Relaxed structures: amorphous Ti32Hf28Lu28Y12 oxide

A learned potential made each cell by melting and quenching, and DFT then relaxed it at 0 K.

A cell of the glass, with its volume free (Hf10Lu10O63Ti11Y4), relaxed in r2SCAN+rVV10:
98
Lattice="10.7914 0 0 0 10.7914 0 0 0 10.7914" pbc="T T T"
O 5.261 1.271 0.209
O 4.748 6.422 0.155
O 4.004 9.425 0.234
Ti 1.898 10.305 0.3
O 0.27 0.199 0.378
O 8.676 6.148 0.474
O 6.455 4.06 0.661
O 0.243 3.951 0.812
Ti 5.178 8.16 0.772
Y 7.312 1.965 0.989
Lu 0.063 6.137 1.159
O 2.727 1.638 1.507
O 8.54 0.358 1.758
Lu 3.663 5.278 1.776
Lu 4.46 0.183 1.889
O 1.974 6.45 1.947
O 8.672 3.258 2.084
O 2.104 9.863 2.081
Lu 7.585 5.136 2.2
O 5.992 9.216 2.203
O 4.058 7.698 2.388
Lu 10.474 10.431 2.495
O 0.11 8.096 2.566
O 8.641 8.921 2.689
O 6.285 0.994 2.844
O 0.414 1.735 2.844
Ti 10.332 3.38 2.783
O 5.498 5.756 2.83
O 9.776 5.544 2.961
Hf 2.105 8.071 3.112
Ti 7.598 10.31 3.137
O 1.415 4.115 3.35
Hf 2.328 2.323 3.401
O 4.036 3.694 3.434
O 7.418 6.904 3.66
O 3.753 0.866 3.779
Hf 9.335 7.382 3.798
Hf 5.569 7.856 3.811
O 6.801 3.866 4.076
O 9.122 0.168 4.369
Ti 5.263 4.804 4.424
O 9.972 3.458 4.593
O 3.544 8.831 4.599
O 0.89 10.046 4.593
Lu 5.619 1.849 4.724
O 6.532 9.42 4.725
O 1.498 7.097 4.839
O 4.589 6.519 5.122
Lu 0.667 5.023 5.178
O 9.18 8.654 5.401
Hf 2.998 10.666 5.438
O 2.003 1.793 5.491
O 9.549 6.1 5.597
Ti 10.21 10.232 5.628
Lu 8.266 3.983 5.759
O 4.748 3.522 5.886
O 4.794 0.375 6.101
O 7.24 2.044 6.093
O 6.721 5.52 6.176
Hf 2.996 7.395 6.188
O 2.559 5.189 6.298
Ti 9.26 7.413 6.881
Lu 6.367 9.773 6.867
O 2.59 9.479 6.951
O 10.65 0.543 7.106
O 0.189 3.967 7.102
Ti 3.668 4.094 7.179
Hf 1.002 2.225 7.295
O 4.905 8.035 7.312
O 10.706 8.429 7.317
Ti 6.097 6.492 7.493
O 7.529 7.899 7.59
O 7.969 0.035 7.842
O 8.355 3.612 7.9
Hf 7.288 1.97 8.099
O 4.572 5.386 8.09
O 2.244 7.251 8.091
O 2.828 2.728 8.164
O 9.49 6.37 8.4
O 5.174 10.762 8.601
O 5.528 2.846 8.792
Y 3.542 9.051 8.818
Ti 0.598 7.588 8.94
O 6.82 5.874 9.096
O 0.269 2.251 9.187
Y 9.946 4.259 9.223
Y 9.733 0.121 9.254
Ti 4.45 1.359 9.407
O 2.723 0.629 9.772
Hf 8.163 7.383 9.808
O 9.704 8.667 9.788
O 8.332 1.745 9.853
O 0.615 6.033 9.877
Hf 5.322 4.685 9.982
O 1.568 8.876 9.988
O 6.566 8.405 10.417
Lu 1.783 2.725 10.716
O 3.535 4.009 10.753

A cell of the glass, with its volume free (Hf10Lu10O65Ti12Y4), relaxed in r2SCAN+rVV10:
101
Lattice="10.7681 0 0 0 10.7681 0 0 0 10.7681" pbc="T T T"
O 2 4.718 0.174
O 9.569 4.973 0.178
O 4.957 1.472 0.287
Lu 4.093 3.548 0.326
O 0.258 2.128 0.361
O 2.55 7.394 0.415
O 0.097 8.908 0.379
Lu 6.997 9.396 0.572
O 8.692 0.19 0.845
O 2.924 9.858 0.815
O 6.78 6.101 0.977
O 2.879 2.389 1.722
O 5.789 3.607 1.724
O 0.405 6.66 1.671
O 0.683 0.075 1.787
Lu 6.782 1.663 1.756
Hf 1.536 8.689 1.817
O 8.323 8.306 2.002
O 5.91 10.405 2.013
O 0.514 4.039 2.123
Ti 1.88 5.616 2.141
Lu 3.968 0.466 2.18
O 3.688 4.976 2.166
O 8.595 3.002 2.317
Hf 1.015 2.009 2.374
Lu 9.351 5.134 2.397
Hf 5.666 5.424 2.551
Y 9.457 10.116 2.781
O 2.552 7.262 3.034
O 5.287 7.42 3.029
O 7.907 0.735 3.494
O 7.524 5.664 3.476
O 3.031 9.748 3.546
O 5.176 1.663 3.63
O 0.506 9.031 3.661
Ti 8.857 2.296 3.94
Lu 3.757 3.275 3.853
O 10.484 1.357 3.971
O 2.29 1.657 3.969
O 1.887 4.922 4.037
O 10.182 6.474 4.04
Lu 7.211 7.901 3.975
Ti 3.909 8.176 3.984
O 5.315 4.892 4.535
O 9.533 4.098 4.579
O 8.896 8.969 4.715
O 7.376 2.754 5.022
Ti 0.372 5.157 4.957
Ti 10.426 8.115 5.024
O 5.599 9.305 4.988
Lu 1.571 10.726 5.018
Lu 6.46 0.715 5.156
Hf 7.426 4.73 5.336
O 3.756 7.581 5.69
O 7.532 6.717 5.854
O 3.411 3.53 6.051
O 8.588 0.751 6.344
O 0.405 6.555 6.318
O 0.357 9.29 6.276
O 0.656 4.006 6.453
Lu 4.289 5.64 6.558
O 3.011 10.144 6.57
O 1.37 1.483 6.91
O 6.079 4.456 6.878
Hf 4.884 9.182 6.919
O 5.48 0.484 7.064
Y 9.944 2.287 7.123
O 8.754 4.331 7.267
O 7.065 9.198 7.308
Ti 2.307 3.31 7.384
O 5.349 7.276 7.768
Hf 7.436 7.325 7.789
Hf 10.487 5.352 7.865
Ti 2.513 0.421 8.039
O 2.72 5.031 8.059
Hf 8.14 0.006 8.172
O 9.397 7.031 8.205
Y 0.553 8.483 8.243
O 7.295 2.052 8.297
Ti 6.907 3.859 8.361
O 3.258 2.066 8.584
O 2.776 7.869 8.729
O 9.702 1.201 8.912
O 0.359 3.665 8.879
O 4.102 10.23 8.911
Hf 5.389 1.293 9.038
O 7.108 5.57 9.067
O 9.492 9.508 9.122
O 1.353 10.413 9.167
O 5.436 3.379 9.309
O 0.66 6.42 9.371
Ti 2.572 6.23 9.712
O 6.756 10.732 9.662
O 7.457 7.856 9.847
O 4.36 5.674 10.168
Ti 6.004 6.564 10.244
Ti 3.555 8.893 10.185
Hf 10.421 0.148 10.505
Ti 0.284 3.915 10.722
Y 9.497 7.276 10.658
O 5.131 8.265 10.714

A cell of the glass, with its volume free (Hf10Lu10O63Ti11Y4), relaxed in r2SCAN+rVV10:
98
Lattice="10.6542 0 0 0 10.6542 0 0 0 10.6542" pbc="T T T"
Ti 7.53 7.553 0.041
O 2.301 1.509 0.178
O 1.547 5.096 0.431
O 6.834 5.977 0.439
Lu 3.66 5.562 0.513
O 4.616 0.086 0.641
Lu 0.131 6.757 0.583
O 10.407 0.316 0.723
O 7.427 0.464 0.713
Hf 4.22 2.106 0.876
O 6.304 8.65 0.935
O 8.543 4.162 1.025
O 0.362 2.933 1.14
Y 8.857 2.12 1.281
O 3.47 7.715 1.282
O 2.045 10.103 1.379
O 8.811 7.551 1.499
O 4.896 4.139 1.702
Hf 1.163 1.264 2.134
Hf 5.946 10.257 2.149
Ti 1.179 4.29 2.311
O 0.791 8.048 2.258
Y 9.561 9.49 2.264
O 2.828 2.461 2.457
O 10.556 5.543 2.544
Y 7.923 5.594 2.499
Ti 2.633 8.779 2.463
O 5.256 1.497 2.638
O 2.742 5.278 2.757
O 9.891 1.054 3.101
Ti 4.583 4.973 3.334
O 4.428 9.449 3.293
O 7.593 9.83 3.282
O 5.89 6.243 3.411
O 8.241 3.329 3.632
O 0.606 3.128 3.656
O 2.009 0.303 3.766
Hf 3.72 1.479 4.099
Lu 0.439 6.95 4.157
Ti 9.655 2.524 4.439
O 8.868 6.568 4.399
O 2.321 8.256 4.374
O 10.258 9.194 4.445
O 4.678 3.531 4.465
Lu 4.639 7.933 4.947
O 3.922 5.866 5.067
Lu 8.268 10.026 5.245
O 5.303 1.218 5.274
Lu 6.685 2.887 5.333
O 2.616 2.603 5.422
Hf 1.308 9.843 5.403
O 8.41 1.442 5.553
O 1.347 5.43 5.604
Ti 3.01 4.447 5.79
Ti 7.901 6.384 5.921
O 7.018 4.855 6.022
O 9.795 3.461 6.066
O 3.121 0.11 6.159
O 0.493 0.896 6.163
O 6.129 9.829 6.174
O 6.353 7.365 6.366
O 8.644 8.463 6.731
O 3.717 7.821 6.899
Ti 4.959 0.569 6.969
Ti 2.072 1.69 7.029
O 0.786 8.668 7.025
Hf 0.148 4.812 7.188
O 9.16 6.048 7.249
O 4.029 4.39 7.286
O 6.071 2.133 7.443
O 1.688 3.479 7.526
Y 9.494 1.796 7.682
Lu 5.099 6.223 7.731
Hf 6.97 9.004 7.857
O 3.665 1.676 8.018
O 8.036 0.214 8.095
Hf 2.286 7.837 8.235
Hf 9.853 7.772 8.295
O 0.876 6.35 8.363
Ti 4.94 3.211 8.615
O 0.834 1.212 8.672
O 5.616 10.337 8.715
O 10.102 3.802 8.812
O 6.105 4.596 8.799
O 6.127 7.643 9.086
O 2.841 9.546 9.143
O 3.634 6.783 9.371
O 8.406 8.739 9.373
Ti 7.03 0.93 9.613
O 8.284 2.269 9.635
Lu 8.11 4.559 9.699
Lu 1.398 3.244 9.81
O 9.183 6.443 9.814
O 0.538 8.498 9.806
O 3.606 3.646 10.016
O 5.69 2.204 10.073
Hf 1.304 10.464 10.08
Lu 4.589 8.848 10.229

A cell of the glass, with its volume free (Hf10Lu9O63Ti11Y5), relaxed in r2SCAN+rVV10:
98
Lattice="10.6651 0 0 0 10.6651 0 0 0 10.6651" pbc="T T T"
Ti 1.568 1.198 0.037
O 9.728 4.925 0.142
O 5.624 0.5 0.172
O 3.877 4.137 0.342
Hf 2.144 8.007 0.562
Ti 10.137 9.538 0.856
Y 7.331 1.619 1.074
O 3.134 1.235 1.155
Ti 10.136 3.128 1.272
Ti 5.399 4.381 1.425
O 7.178 5.067 1.433
O 6.011 8.638 1.608
O 8.849 0.018 1.748
O 9.127 8.217 1.681
O 3.429 8.96 1.722
O 0.948 9.601 1.794
Hf 4.745 10.403 1.779
O 0.482 1.663 1.921
Y 9.009 6.102 2.075
O 5.618 2.945 2.444
O 10.631 4.488 2.437
O 1.712 7.234 2.373
O 8.633 2.619 2.652
Hf 7.647 9.237 2.729
O 6.425 0.348 2.816
O 4.943 5.692 2.815
Y 2.239 1.771 3.314
O 7.568 7.251 3.529
Hf 2.242 9.084 3.484
O 3.701 0.078 3.564
Lu 2.702 5.829 3.686
Lu 9.639 1.002 3.754
Ti 5.627 7.191 3.774
Lu 6.993 3.535 4.027
O 3.163 3.673 4.064
O 3.854 7.731 4.125
O 8.592 4.948 4.19
O 1.018 10.647 4.169
Ti 10.3 4.429 4.349
O 6.17 8.989 4.285
O 0.322 2.633 4.439
O 8.774 9.691 4.45
O 0.665 5.859 4.451
Lu 5.606 0.28 4.979
O 1.646 8.221 5.245
O 7.16 1.879 5.276
O 5.968 6.856 5.594
O 5.665 4.286 5.736
Hf 7.692 8.166 5.677
Ti 3.723 3.804 5.823
O 4.465 1.969 5.886
O 2.964 5.536 5.892
Lu 0.014 9.545 5.856
O 9.605 7.629 5.971
O 9.887 1.006 6.181
O 3.936 10.071 6.219
O 10.496 4.29 6.32
Ti 0.339 2.515 6.41
O 2.182 2.59 6.482
Y 3.654 7.969 6.478
Lu 0.704 6.373 6.581
O 6.891 9.794 6.68
Lu 6.33 2.507 7.229
Hf 3.218 0.929 7.262
Hf 6.123 5.61 7.338
O 1.394 10.574 7.409
O 7.503 7.161 7.58
O 4.47 6.558 7.881
O 1.811 7.872 7.871
O 4.558 3.834 8.026
O 7.503 4.223 8.041
O 9.905 9.227 8.035
O 10.476 2.58 8.213
O 4.977 1.045 8.259
Lu 9.414 0.723 8.392
O 9.993 6.118 8.38
O 7.439 1.213 8.545
Ti 6.386 10.185 8.458
O 1.828 5.075 8.634
Ti 1.098 9.268 8.749
Ti 8.925 7.568 8.786
O 5.044 9.048 8.765
O 2.511 1.617 9.2
Hf 0.129 4.308 9.176
Hf 3.709 5.294 9.28
O 7.644 9.249 9.471
O 5.903 5.6 9.611
O 2.305 9.755 10.047
Lu 4.429 2.124 10.085
Hf 7.687 4.579 10.063
O 10.64 0.235 10.151
O 8.102 6.755 10.186
Y 5.947 7.742 10.219
O 0.202 8.185 10.27
O 3.61 6.911 10.509
O 8.851 2.72 10.573
O 0.931 3.056 10.633
O 6.254 3.218 10.594

A cell of the glass, with its volume free (Hf10Lu10O65Ti12Y4), relaxed in r2SCAN+rVV10:
101
Lattice="10.7886 0 0 0 10.7886 0 0 0 10.7886" pbc="T T T"
Ti 0.827 5.729 0.006
O 4.623 0.755 0.135
O 2.653 9.774 0.058
Ti 7.249 3.481 0.302
Lu 8.696 6.834 0.312
O 2.968 5.876 0.404
Hf 0.118 1.978 0.489
O 9.094 3.228 0.503
O 5.315 4.411 0.643
O 9.483 0.61 0.767
Lu 10.467 9.521 0.845
O 5.224 7.76 0.862
O 0.939 3.998 1.074
Ti 3.11 0.541 1.181
Lu 3.207 3.87 1.195
Lu 2.717 7.93 1.155
O 7.77 5.089 1.496
O 6.733 10.343 1.548
O 10.383 6.038 1.588
O 1.306 0.749 1.736
O 6.658 2.498 1.694
O 9.055 8.267 1.865
Hf 9.607 4.294 2.284
Hf 5.472 9.019 2.396
O 3.785 10.075 2.441
Y 8.232 1.142 2.544
O 3.57 2.017 2.489
O 1.203 8.641 2.466
O 10.256 2.389 2.574
Lu 6.243 4.29 2.998
O 3.987 7.621 3.104
O 3.929 4.567 3.151
Y 10.298 7.471 3.438
O 9.969 10.554 3.438
O 8.198 3.575 3.647
Hf 0.529 1.197 3.825
Ti 3.537 2.894 4.084
O 1.653 3.078 4.212
O 10.298 5.119 4.17
O 2.094 6.482 4.164
Lu 2.519 8.909 4.218
O 6.011 9.145 4.229
O 5.979 6.113 4.266
Ti 3.997 6.233 4.421
O 7.587 0.697 4.602
O 5.423 3.011 4.604
O 1.974 0.173 4.715
O 8.504 7.975 4.768
Hf 1.273 4.917 5.159
O 0.564 8.592 5.157
Lu 5.694 0.35 5.411
Hf 6.719 7.659 5.433
Y 9.089 10.136 5.399
O 10.257 1.447 5.563
Y 9.074 3.547 5.649
O 3.705 1.817 5.708
O 3.368 4.645 5.684
O 3.882 9.882 5.918
O 4.211 7.288 5.951
Ti 2.666 0.401 6.482
Hf 5.037 3.39 6.623
O 6.595 9.491 6.613
O 7.096 3.548 6.68
O 0.369 3.966 6.701
O 1.167 6.403 6.651
Ti 0.618 8.185 6.915
O 9.681 8.586 7.242
O 1.094 10.198 7.174
O 5.72 1.506 7.281
O 5.469 5.299 7.303
O 8.942 5.243 7.369
O 7.163 7.274 7.426
O 1.93 1.803 7.627
Lu 3.107 5.913 7.675
Lu 4.724 8.876 7.748
O 8.535 0.202 7.78
O 9.232 2.787 7.833
Lu 10.621 1.12 7.869
Ti 7.156 5.367 8.009
Hf 7.433 2.001 8.172
O 3.741 3.74 8.296
Ti 10.342 4.37 8.33
O 2.057 8.173 8.256
Hf 8.015 9.011 8.336
O 3.432 10.555 8.315
Ti 2.221 2.977 8.972
O 1.529 4.862 9.042
O 4.315 7.113 8.959
Ti 1.963 9.836 9.083
O 7.001 3.794 9.207
O 6.223 9.63 9.314
O 0.252 2.771 9.363
O 0.515 0.067 9.737
O 10.023 5.56 9.804
O 6.997 6.264 9.769
O 8.972 8.689 10
O 7.225 1.526 10.12
Hf 5.131 6.212 10.494
Ti 6.232 0.112 10.645
O 2.502 2.197 10.637
O 0.895 7.552 10.773

A cell of the glass, with its volume free (Hf10Lu10O63Ti11Y4), relaxed in r2SCAN+rVV10:
98
Lattice="10.8468 0 0 0 10.8468 0 0 0 10.8468" pbc="T T T"
Y 0.434 4.775 0.13
Ti 5.385 0.003 0.367
Ti 2.295 1.588 0.459
Ti 7.547 8.911 0.739
O 7.317 10.71 0.73
O 7.069 4.393 0.757
O 9.352 8.237 0.849
Lu 1.748 9.415 0.785
O 3.534 10.817 1.035
O 5.587 9.046 1.246
Ti 8.664 3.616 1.416
O 1.032 0.665 1.473
O 3.471 2.508 1.585
Lu 5.634 2.986 1.554
O 3.137 7.813 1.626
O 1.987 5.352 1.782
O 7.775 2.2 1.938
O 10.511 3.867 1.981
O 5.45 0.954 2.406
O 0.949 8.698 2.668
O 7.829 8.909 2.669
Hf 9.831 8.462 2.786
Lu 7.53 0.295 2.939
Ti 3.67 0.731 2.998
O 10.449 6.491 2.955
O 9.76 10.608 3.016
Lu 2.75 3.893 3.074
Hf 1.836 6.875 3.135
Lu 4.705 8.441 3.051
O 4.873 4.165 3.282
O 8.462 4.263 3.339
Ti 0.23 0.961 3.432
O 3.273 9.984 3.546
O 2.042 1.859 3.586
Ti 10.262 4.811 3.609
O 6.303 7.051 3.703
O 3.706 6.736 4.091
O 6.057 9.821 4.134
O 10.103 2.292 4.18
O 1.227 4.87 4.264
Hf 5.548 5.464 4.63
O 9.411 8.33 4.788
O 4.1 1.252 4.912
O 7.26 1.381 4.89
Hf 7.406 8.395 4.865
O 0.866 0.162 5.009
Hf 8.403 2.988 5.154
O 1.418 7.285 5.255
Ti 2.29 1.468 5.546
O 6.909 4.292 5.512
O 9.703 4.838 5.552
Hf 5.738 0.176 5.811
Lu 0.312 9.071 5.952
O 6.922 7.015 6.232
O 1.814 3.058 6.289
O 4.494 5.475 6.327
Y 3.487 7.529 6.276
O 7.276 9.736 6.384
Y 0.861 5.199 6.491
O 4.647 9.403 6.53
Lu 8.068 5.37 7.038
O 2.451 0.806 7.19
O 8.548 3.074 7.261
O 2.037 8.942 7.313
O 9.825 9.976 7.321
O 5.393 0.951 7.601
O 10.575 7.091 7.873
O 2.452 6.111 7.978
Y 6.638 8.524 8.09
O 0.257 3.872 8.347
Lu 3.612 10.25 8.323
Hf 1.923 2.449 8.416
Hf 4.459 5.215 8.373
O 4.781 7.327 8.404
O 3.657 3.429 8.495
O 6.518 4.512 8.563
Lu 6.55 2.222 8.718
O 7.913 6.69 8.702
O 0.084 1.251 8.774
Ti 9.69 2.582 8.808
Hf 1.474 7.695 8.81
Ti 9.71 10.496 8.933
O 8.401 1.125 8.996
O 8.319 9.166 9.574
O 2.665 0.879 9.671
O 0.144 9.287 9.746
O 5.364 9.829 9.672
Hf 9.552 7.434 9.779
O 2.849 8.75 9.879
Ti 7.04 5.625 10.187
O 4.992 5.542 10.359
O 1.649 3.056 10.452
O 9.434 3.135 10.532
O 0.658 6.866 10.459
O 5.603 1.751 10.578
O 9.048 5.668 10.678
Lu 4.54 7.666 10.687
O 6.778 7.344 10.818
